Relaxed surfaces of Na3OsO6H2 (P21/m)

Miller indices refer to the conventional cell with roughly a = 5.8 Å, b = 9.3 Å, c = 5.9 Å, beta = 118.2°. A slab's termination, or an adsorbate's site, needn't be the most stable one. Unless it was free, the lattice is the bulk crystal's, which may come from another functional.

A (100) slab (16 H, 24 Na, 48 O and 8 Os atoms), relaxed in r2SCAN:
96
Lattice="9.213 0 0 0 11.8123 0 0 0 26.2557" pbc="T T F"
O 6.91 5.621 7.403
O 6.91 11.527 7.403
Na 6.91 2.781 8.139
H 4.871 4.467 8.137
H 8.948 4.467 8.137
Na 6.91 8.687 8.139
H 4.871 10.374 8.137
H 8.948 10.374 8.137
O 5.333 4.308 8.966
O 8.486 4.308 8.966
O 5.333 10.215 8.966
O 8.486 10.215 8.966
Os 6.91 5.813 9.136
Os 6.91 11.719 9.137
O 5.607 1.139 9.357
O 8.212 1.139 9.357
O 5.607 7.045 9.357
O 8.212 7.045 9.357
O 2.303 3.808 10.494
Na 0.527 5.659 10.487
Na 4.079 5.659 10.487
O 2.303 9.714 10.494
Na 0.527 11.565 10.487
Na 4.079 11.565 10.487
Na 5.28 2.96 10.832
Na 8.54 2.96 10.832
O 6.91 5.039 10.754
Na 5.28 8.867 10.832
Na 8.54 8.867 10.832
O 6.91 10.945 10.754
O 1.011 1.651 11.712
O 3.596 1.651 11.712
O 1.011 7.557 11.712
O 3.596 7.557 11.712
Os 2.303 2.896 12.003
Os 2.303 8.802 12.003
O 0.736 4.339 12.338
O 3.87 4.339 12.338
O 0.736 10.245 12.338
O 3.87 10.245 12.338
O 6.91 2.524 12.476
O 6.91 8.43 12.476
Na 6.91 5.366 13.023
Na 6.91 11.272 13.023
H 4.871 1.267 13.1
H 8.948 1.267 13.1
H 4.871 7.173 13.1
H 8.948 7.173 13.1
Na 2.303 0.008 13.233
H 0.265 4.107 13.156
H 4.342 4.107 13.156
Na 2.303 5.914 13.233
H 0.265 10.013 13.156
H 4.342 10.013 13.156
O 2.303 2.85 13.779
O 2.303 8.756 13.78
O 5.343 1.034 13.918
O 8.477 1.034 13.918
O 5.343 6.94 13.918
O 8.477 6.94 13.918
Os 6.91 2.477 14.253
Os 6.91 8.384 14.253
O 5.617 3.722 14.544
O 8.202 3.722 14.544
O 5.617 9.629 14.544
O 8.202 9.629 14.544
Na 0.673 2.413 15.423
Na 3.933 2.413 15.423
Na 0.673 8.319 15.423
Na 3.933 8.319 15.423
O 2.303 0.335 15.502
O 2.303 6.241 15.502
O 6.91 1.566 15.761
Na 5.134 5.621 15.769
Na 8.686 5.621 15.769
O 6.91 7.472 15.761
Na 5.134 11.527 15.769
Na 8.686 11.527 15.769
O 1.001 4.235 16.899
O 3.606 4.235 16.899
O 1.001 10.141 16.899
O 3.606 10.141 16.899
Os 2.303 5.466 17.119
Os 2.303 11.373 17.119
O 0.727 1.065 17.29
O 3.88 1.065 17.29
O 0.727 6.971 17.29
O 3.88 6.971 17.29
H 0.265 0.906 18.118
H 4.342 0.906 18.118
Na 2.303 2.593 18.116
H 0.265 6.812 18.118
H 4.342 6.812 18.118
Na 2.303 8.499 18.116
O 2.303 5.659 18.852
O 2.303 11.565 18.852

A (100) slab with CO added as an adsorbate (1 C, 16 H, 24 Na, 49 O and 8 Os atoms), relaxed in r2SCAN with the first 48 atoms held:
98
Lattice="9.213 0 0 0 11.8123 0 0 0 26.2557" pbc="T T F"
O 6.91 5.621 6.153
O 6.91 11.527 6.153
Na 6.91 2.781 6.889
H 4.871 4.467 6.887
H 8.948 4.467 6.887
Na 6.91 8.687 6.889
H 4.871 10.374 6.887
H 8.948 10.374 6.887
O 5.333 4.308 7.716
O 8.486 4.308 7.716
O 5.333 10.215 7.716
O 8.486 10.215 7.716
Os 6.91 5.813 7.886
Os 6.91 11.719 7.887
O 5.607 1.139 8.107
O 8.212 1.139 8.107
O 5.607 7.045 8.107
O 8.212 7.045 8.107
O 2.303 3.808 9.244
Na 0.527 5.659 9.237
Na 4.079 5.659 9.237
O 2.303 9.714 9.244
Na 0.527 11.565 9.237
Na 4.079 11.565 9.237
O 6.91 5.039 9.504
O 6.91 10.945 9.504
Na 5.28 2.96 9.582
Na 8.54 2.96 9.582
Na 5.28 8.867 9.582
Na 8.54 8.867 9.582
O 1.011 1.651 10.462
O 3.596 1.651 10.462
O 1.011 7.557 10.462
O 3.596 7.557 10.462
Os 2.303 2.896 10.753
Os 2.303 8.802 10.753
O 0.736 4.339 11.088
O 3.87 4.339 11.088
O 0.736 10.245 11.088
O 3.87 10.245 11.088
O 6.91 2.524 11.226
O 6.91 8.43 11.226
Na 6.91 5.366 11.773
Na 6.91 11.272 11.773
H 0.265 4.107 11.906
H 4.342 4.107 11.906
H 0.265 10.013 11.906
H 4.342 10.013 11.906
H 4.873 1.259 11.864
H 8.945 1.262 11.863
H 4.871 7.171 11.854
H 8.95 7.171 11.85
Na 2.305 0.007 11.994
Na 2.302 5.91 11.987
O 2.303 2.851 12.529
O 2.304 8.757 12.529
O 5.348 1.033 12.682
O 8.471 1.037 12.682
O 5.344 6.941 12.671
O 8.477 6.94 12.668
Os 6.909 2.487 13.004
Os 6.911 8.383 13.001
O 5.614 3.732 13.288
O 8.201 3.734 13.289
O 5.62 9.627 13.298
O 8.204 9.626 13.293
Na 0.669 2.416 14.175
Na 3.937 2.409 14.179
Na 0.681 8.324 14.167
Na 3.929 8.324 14.172
O 2.307 0.354 14.262
O 2.307 6.262 14.257
O 6.908 1.594 14.523
Na 5.133 5.625 14.522
Na 8.681 5.628 14.523
O 6.913 7.477 14.517
Na 5.194 11.532 14.563
Na 8.626 11.536 14.56
O 1.001 4.249 15.643
O 3.604 4.247 15.647
O 0.996 10.149 15.644
O 3.606 10.149 15.648
Os 2.303 5.48 15.87
Os 2.301 11.38 15.87
O 0.725 1.074 16.05
O 0.723 6.987 16.044
O 3.885 6.984 16.048
O 3.877 1.072 16.058
C 7.013 10.045 16.393
H 0.266 0.912 16.879
H 4.332 0.909 16.89
Na 2.301 2.608 16.864
H 0.262 6.823 16.871
H 4.346 6.818 16.876
Na 2.304 8.511 16.868
O 7.014 9.228 17.167
O 2.3 5.671 17.603
O 2.297 11.558 17.606

A (100) slab with CO added as an adsorbate (1 C, 16 H, 24 Na, 49 O and 8 Os atoms), relaxed in r2SCAN with the first 48 atoms held:
98
Lattice="9.213 0 0 0 11.8123 0 0 0 26.2557" pbc="T T F"
O 6.91 5.621 6.153
O 6.91 11.527 6.153
Na 6.91 2.781 6.889
H 4.871 4.467 6.887
H 8.948 4.467 6.887
Na 6.91 8.687 6.889
H 4.871 10.374 6.887
H 8.948 10.374 6.887
O 5.333 4.308 7.716
O 8.486 4.308 7.716
O 5.333 10.215 7.716
O 8.486 10.215 7.716
Os 6.91 5.813 7.886
Os 6.91 11.719 7.887
O 5.607 1.139 8.107
O 8.212 1.139 8.107
O 5.607 7.045 8.107
O 8.212 7.045 8.107
O 2.303 3.808 9.244
Na 0.527 5.659 9.237
Na 4.079 5.659 9.237
O 2.303 9.714 9.244
Na 0.527 11.565 9.237
Na 4.079 11.565 9.237
O 6.91 5.039 9.504
O 6.91 10.945 9.504
Na 5.28 2.96 9.582
Na 8.54 2.96 9.582
Na 5.28 8.867 9.582
Na 8.54 8.867 9.582
O 1.011 1.651 10.462
O 3.596 1.651 10.462
O 1.011 7.557 10.462
O 3.596 7.557 10.462
Os 2.303 2.896 10.753
Os 2.303 8.802 10.753
O 0.736 4.339 11.088
O 3.87 4.339 11.088
O 0.736 10.245 11.088
O 3.87 10.245 11.088
O 6.91 2.524 11.226
O 6.91 8.43 11.226
Na 6.91 5.366 11.773
Na 6.91 11.272 11.773
H 0.265 4.107 11.906
H 4.342 4.107 11.906
H 0.265 10.013 11.906
H 4.342 10.013 11.906
H 4.87 1.268 11.852
H 8.951 1.267 11.852
H 4.869 7.175 11.853
H 8.949 7.173 11.854
Na 2.304 0.009 11.98
Na 2.303 5.916 11.981
O 2.303 2.849 12.529
O 2.303 8.757 12.53
O 5.344 1.035 12.668
O 8.479 1.034 12.668
O 5.342 6.942 12.67
O 8.474 6.939 12.669
Os 6.911 2.478 13.003
Os 6.909 8.384 13.003
O 5.618 3.722 13.294
O 8.203 3.723 13.293
O 5.617 9.63 13.295
O 8.204 9.627 13.296
Na 0.673 2.419 14.175
Na 3.933 2.415 14.173
O 2.285 6.236 14.247
Na 0.676 8.316 14.182
Na 3.928 8.326 14.181
O 2.32 0.329 14.251
O 6.912 1.567 14.512
Na 5.132 5.62 14.521
Na 8.686 5.62 14.52
O 6.909 7.474 14.513
Na 5.14 11.533 14.519
Na 8.69 11.524 14.518
O 3.597 4.233 15.641
O 1.015 10.141 15.65
O 0.993 4.234 15.657
O 3.623 10.148 15.672
Os 2.297 5.466 15.867
Os 2.311 11.376 15.871
O 0.733 1.063 16.032
O 3.884 1.073 16.042
O 0.719 6.97 16.044
O 3.875 6.966 16.023
H 0.268 0.904 16.859
H 4.351 0.922 16.869
Na 2.303 2.599 16.868
H 0.257 6.804 16.871
H 4.322 6.826 16.863
Na 2.298 8.479 16.924
O 2.307 5.662 17.599
O 2.307 11.575 17.607
C 4.172 9.672 18.405
O 5.034 10.344 18.681

A (100) slab with CO added as an adsorbate (1 C, 16 H, 24 Na, 49 O and 8 Os atoms), relaxed in r2SCAN with the first 48 atoms held:
98
Lattice="9.213 0 0 0 11.8123 0 0 0 26.2557" pbc="T T F"
O 6.91 5.621 6.153
O 6.91 11.527 6.153
Na 6.91 2.781 6.889
H 4.871 4.467 6.887
H 8.948 4.467 6.887
Na 6.91 8.687 6.889
H 4.871 10.374 6.887
H 8.948 10.374 6.887
O 5.333 4.308 7.716
O 8.486 4.308 7.716
O 5.333 10.215 7.716
O 8.486 10.215 7.716
Os 6.91 5.813 7.886
Os 6.91 11.719 7.887
O 5.607 1.139 8.107
O 8.212 1.139 8.107
O 5.607 7.045 8.107
O 8.212 7.045 8.107
O 2.303 3.808 9.244
Na 0.527 5.659 9.237
Na 4.079 5.659 9.237
O 2.303 9.714 9.244
Na 0.527 11.565 9.237
Na 4.079 11.565 9.237
O 6.91 5.039 9.504
O 6.91 10.945 9.504
Na 5.28 2.96 9.582
Na 8.54 2.96 9.582
Na 5.28 8.867 9.582
Na 8.54 8.867 9.582
O 1.011 1.651 10.462
O 3.596 1.651 10.462
O 1.011 7.557 10.462
O 3.596 7.557 10.462
Os 2.303 2.896 10.753
Os 2.303 8.802 10.753
O 0.736 4.339 11.088
O 3.87 4.339 11.088
O 0.736 10.245 11.088
O 3.87 10.245 11.088
O 6.91 2.524 11.226
O 6.91 8.43 11.226
Na 6.91 5.366 11.773
Na 6.91 11.272 11.773
H 0.265 4.107 11.906
H 4.342 4.107 11.906
H 0.265 10.013 11.906
H 4.342 10.013 11.906
H 4.871 1.267 11.851
H 8.949 1.267 11.851
H 4.869 7.175 11.854
H 8.951 7.175 11.854
Na 2.303 0.009 11.978
Na 2.303 5.916 11.984
O 2.303 2.848 12.529
O 2.303 8.757 12.53
O 5.343 1.034 12.668
O 8.477 1.034 12.669
O 5.344 6.941 12.67
O 8.476 6.942 12.67
Os 6.91 2.478 13.003
Os 6.91 8.384 13.003
O 5.618 3.724 13.292
O 8.202 3.724 13.292
O 5.616 9.628 13.296
O 8.203 9.628 13.296
Na 0.672 2.421 14.168
Na 3.935 2.419 14.168
O 2.304 6.241 14.25
Na 0.676 8.325 14.187
Na 3.93 8.323 14.187
O 2.305 0.312 14.25
O 6.91 1.569 14.512
Na 5.135 5.621 14.52
Na 8.687 5.621 14.52
O 6.91 7.474 14.513
Na 5.129 11.525 14.517
Na 8.689 11.526 14.519
O 1.002 4.233 15.644
O 3.606 4.232 15.643
O 1.002 10.149 15.684
O 3.606 10.148 15.685
Os 2.304 5.464 15.866
Os 2.304 11.382 15.879
O 0.724 1.075 16.022
O 3.885 1.074 16.023
O 0.726 6.966 16.037
O 3.884 6.964 16.037
H 0.258 0.926 16.85
H 4.351 0.925 16.85
Na 2.305 2.594 16.865
H 0.271 6.811 16.871
H 4.339 6.81 16.87
Na 2.306 8.478 16.904
O 2.305 5.652 17.599
O 2.304 11.626 17.611
C 2.343 9.49 19.363
O 2.36 10.041 20.343

A (100) slab with CO added as an adsorbate (1 C, 16 H, 24 Na, 49 O and 8 Os atoms), relaxed in r2SCAN with the first 48 atoms held:
98
Lattice="9.213 0 0 0 11.8123 0 0 0 26.2557" pbc="T T F"
O 6.91 5.621 6.153
O 6.91 11.527 6.153
Na 6.91 2.781 6.889
H 4.871 4.467 6.887
H 8.948 4.467 6.887
Na 6.91 8.687 6.889
H 4.871 10.374 6.887
H 8.948 10.374 6.887
O 5.333 4.308 7.716
O 8.486 4.308 7.716
O 5.333 10.215 7.716
O 8.486 10.215 7.716
Os 6.91 5.813 7.886
Os 6.91 11.719 7.887
O 5.607 1.139 8.107
O 8.212 1.139 8.107
O 5.607 7.045 8.107
O 8.212 7.045 8.107
O 2.303 3.808 9.244
Na 0.527 5.659 9.237
Na 4.079 5.659 9.237
O 2.303 9.714 9.244
Na 0.527 11.565 9.237
Na 4.079 11.565 9.237
O 6.91 5.039 9.504
O 6.91 10.945 9.504
Na 5.28 2.96 9.582
Na 8.54 2.96 9.582
Na 5.28 8.867 9.582
Na 8.54 8.867 9.582
O 1.011 1.651 10.462
O 3.596 1.651 10.462
O 1.011 7.557 10.462
O 3.596 7.557 10.462
Os 2.303 2.896 10.753
Os 2.303 8.802 10.753
O 0.736 4.339 11.088
O 3.87 4.339 11.088
O 0.736 10.245 11.088
O 3.87 10.245 11.088
O 6.91 2.524 11.226
O 6.91 8.43 11.226
Na 6.91 5.366 11.773
Na 6.91 11.272 11.773
H 0.265 4.107 11.906
H 4.342 4.107 11.906
H 0.265 10.013 11.906
H 4.342 10.013 11.906
H 8.962 1.272 11.849
H 4.855 7.171 11.844
H 4.887 1.251 11.852
Na 2.296 5.92 11.939
H 8.939 7.174 11.87
Na 2.304 0.002 11.983
O 2.299 2.849 12.531
O 2.304 8.766 12.527
O 5.362 1.018 12.668
O 8.491 1.039 12.667
O 5.342 6.929 12.65
O 8.462 6.945 12.684
Os 6.919 2.473 13.005
Os 6.888 8.38 13.003
O 5.618 3.708 13.303
O 8.207 3.726 13.303
O 5.582 9.61 13.286
O 8.173 9.63 13.311
O 2.37 0.293 14.245
Na 3.94 2.33 14.158
Na 0.688 2.431 14.184
O 2.416 6.309 14.159
Na 0.692 8.347 14.165
Na 3.9 8.299 14.222
O 6.926 1.559 14.51
Na 5.039 5.602 14.466
O 6.866 7.468 14.516
Na 5.136 11.489 14.523
Na 8.7 11.535 14.531
Na 8.528 5.66 14.553
O 3.497 4.148 15.545
Os 2.221 5.39 15.702
O 3.61 10.101 15.699
O 1.004 10.158 15.664
O 0.833 4.319 15.815
Os 2.331 11.364 15.879
O 3.938 1.028 16.045
O 0.79 1.101 16.004
O 0.767 6.945 15.956
O 3.724 6.841 16.104
H 0.307 0.976 16.826
H 0.333 6.846 16.809
H 4.412 0.852 16.863
H 4.119 6.684 16.968
Na 2.248 8.507 17.016
Na 2.403 2.486 17.122
O 2.312 11.6 17.604
C 2.237 5.554 17.958
O 2.35 4.401 18.363
O 2.139 6.661 18.468

A (100) slab with H2O added as an adsorbate (18 H, 24 Na, 49 O and 8 Os atoms), relaxed in r2SCAN with the first 30 atoms held:
99
Lattice="9.213 0 0 0 11.8123 0 0 0 26.2557" pbc="T T F"
O 6.908 5.615 6.153
O 6.906 11.533 6.156
Na 6.909 2.773 6.889
H 4.869 4.464 6.89
H 8.947 4.465 6.886
Na 6.91 8.681 6.893
H 4.87 10.37 6.887
H 8.948 10.375 6.884
O 5.334 4.301 7.716
O 8.485 4.303 7.714
O 5.332 10.209 7.715
O 8.486 10.213 7.712
Os 6.909 5.808 7.886
Os 6.908 11.716 7.89
O 5.605 1.134 8.117
O 8.21 1.136 8.113
O 5.607 7.039 8.109
O 8.212 7.04 8.105
O 2.302 3.811 9.243
Na 0.528 5.657 9.233
Na 4.078 5.656 9.237
O 2.3 9.716 9.242
Na 0.523 11.564 9.237
Na 4.077 11.563 9.236
O 6.911 5.034 9.504
O 6.911 10.934 9.504
Na 5.28 2.959 9.584
Na 8.535 2.961 9.583
Na 5.28 8.865 9.582
Na 8.535 8.865 9.58
O 1.01 1.658 10.469
O 3.597 1.656 10.475
O 1.006 7.563 10.461
O 3.594 7.561 10.472
Os 2.304 2.905 10.754
Os 2.3 8.806 10.754
O 0.746 4.351 11.076
O 3.87 4.35 11.083
O 0.731 10.251 11.084
O 3.865 10.253 11.089
O 6.901 2.47 11.196
O 6.878 8.417 11.236
Na 6.89 5.424 11.77
Na 6.91 11.29 11.77
H 4.88 1.259 11.889
H 8.956 1.261 11.864
H 0.26 4.123 11.888
H 4.34 4.131 11.905
H 4.869 7.15 11.926
H 8.939 7.202 11.863
H 0.254 10.02 11.9
H 4.339 10.018 11.905
Na 2.295 0.009 11.979
Na 2.302 5.917 12.003
O 2.303 2.868 12.531
O 2.295 8.762 12.531
O 8.477 1.047 12.682
O 5.359 1.051 12.708
O 5.346 6.941 12.747
O 8.466 6.976 12.681
Os 6.923 2.509 12.966
Os 6.899 8.415 13.014
O 8.227 3.75 13.194
O 5.634 3.755 13.253
O 5.598 9.653 13.293
O 8.189 9.672 13.271
O 2.302 0.344 14.25
Na 0.683 2.443 14.161
Na 3.939 2.436 14.158
Na 0.645 8.333 14.192
Na 3.931 8.3 14.183
O 2.176 6.252 14.271
O 6.939 1.688 14.542
Na 8.601 5.666 14.522
O 6.93 7.549 14.546
Na 5.12 11.53 14.532
Na 8.684 11.548 14.523
Na 5.335 5.574 14.741
O 3.514 4.235 15.596
H 7.04 3.402 15.698
O 0.899 4.241 15.728
O 0.988 10.166 15.659
O 3.591 10.151 15.664
Os 2.232 5.474 15.878
Os 2.296 11.392 15.871
O 0.717 1.094 16.032
O 3.885 1.083 16.033
O 3.823 6.955 16.029
O 7.263 4.27 16.073
O 0.679 6.99 16.094
H 8.212 4.181 16.278
H 0.261 0.931 16.863
H 4.339 0.925 16.866
Na 2.304 2.601 16.881
H 0.201 6.827 16.912
H 4.259 6.795 16.872
Na 2.27 8.513 16.874
O 2.29 5.651 17.612
O 2.295 11.606 17.601

A (100) slab with H2O added as an adsorbate (18 H, 24 Na, 49 O and 8 Os atoms), relaxed in r2SCAN with the first 30 atoms held:
99
Lattice="9.213 0 0 0 11.8123 0 0 0 26.2557" pbc="T T F"
O 6.908 5.615 6.153
O 6.906 11.533 6.156
Na 6.909 2.773 6.889
H 4.869 4.464 6.89
H 8.947 4.465 6.886
Na 6.91 8.681 6.893
H 4.87 10.37 6.887
H 8.948 10.375 6.884
O 5.334 4.301 7.716
O 8.485 4.303 7.714
O 5.332 10.209 7.715
O 8.486 10.213 7.712
Os 6.909 5.808 7.886
Os 6.908 11.716 7.89
O 5.605 1.134 8.117
O 8.21 1.136 8.113
O 5.607 7.039 8.109
O 8.212 7.04 8.105
O 2.302 3.811 9.243
Na 0.528 5.657 9.233
Na 4.078 5.656 9.237
O 2.3 9.716 9.242
Na 0.523 11.564 9.237
Na 4.077 11.563 9.236
O 6.911 5.034 9.504
O 6.911 10.934 9.504
Na 5.28 2.959 9.584
Na 8.535 2.961 9.583
Na 5.28 8.865 9.582
Na 8.535 8.865 9.58
O 1.008 1.654 10.463
O 3.594 1.652 10.464
O 1.008 7.558 10.458
O 3.593 7.557 10.458
Os 2.301 8.803 10.748
Os 2.301 2.898 10.754
O 0.732 4.34 11.089
O 3.872 4.339 11.09
O 0.734 10.248 11.085
O 3.868 10.247 11.084
O 6.908 2.521 11.245
O 6.908 8.424 11.219
Na 6.908 5.357 11.772
H 4.871 7.165 11.844
H 8.943 7.164 11.843
Na 6.909 11.279 11.773
H 4.863 1.271 11.872
H 8.953 1.272 11.871
H 0.266 4.106 11.909
H 4.338 4.105 11.91
H 0.261 10.015 11.902
H 4.341 10.015 11.902
Na 2.301 0.011 11.981
Na 2.302 5.912 11.98
O 2.301 2.853 12.53
O 2.301 8.761 12.523
O 5.337 1.035 12.688
O 8.48 1.035 12.686
O 5.344 6.935 12.661
O 8.472 6.935 12.662
Os 6.909 2.475 13.021
Os 6.908 8.384 12.995
O 5.615 3.717 13.315
O 8.202 3.717 13.314
O 5.617 9.63 13.284
O 8.199 9.63 13.284
Na 0.673 8.301 14.143
Na 3.93 8.302 14.143
Na 0.682 2.416 14.221
Na 3.922 2.418 14.218
O 2.302 6.272 14.241
O 2.297 0.378 14.261
O 6.909 1.559 14.53
Na 5.143 5.63 14.524
Na 8.676 5.629 14.522
O 6.908 7.476 14.508
Na 5.16 11.534 14.539
Na 8.661 11.533 14.54
O 1.001 4.266 15.638
O 3.606 4.267 15.64
O 1.001 10.128 15.553
O 3.606 10.132 15.55
Os 2.301 11.343 15.831
Os 2.303 5.497 15.86
O 0.721 6.996 16.033
O 3.884 6.998 16.032
O 0.768 1.033 16.101
O 3.831 1.04 16.097
H 4.267 0.893 16.942
H 0.26 6.825 16.86
H 4.344 6.83 16.86
Na 2.301 8.52 16.86
H 0.34 0.898 16.952
Na 2.297 2.7 16.963
O 2.303 5.694 17.591
O 2.306 11.332 17.6
H 2.254 0.814 18.674
O 2.204 1.742 19.008
H 2.343 1.718 19.955
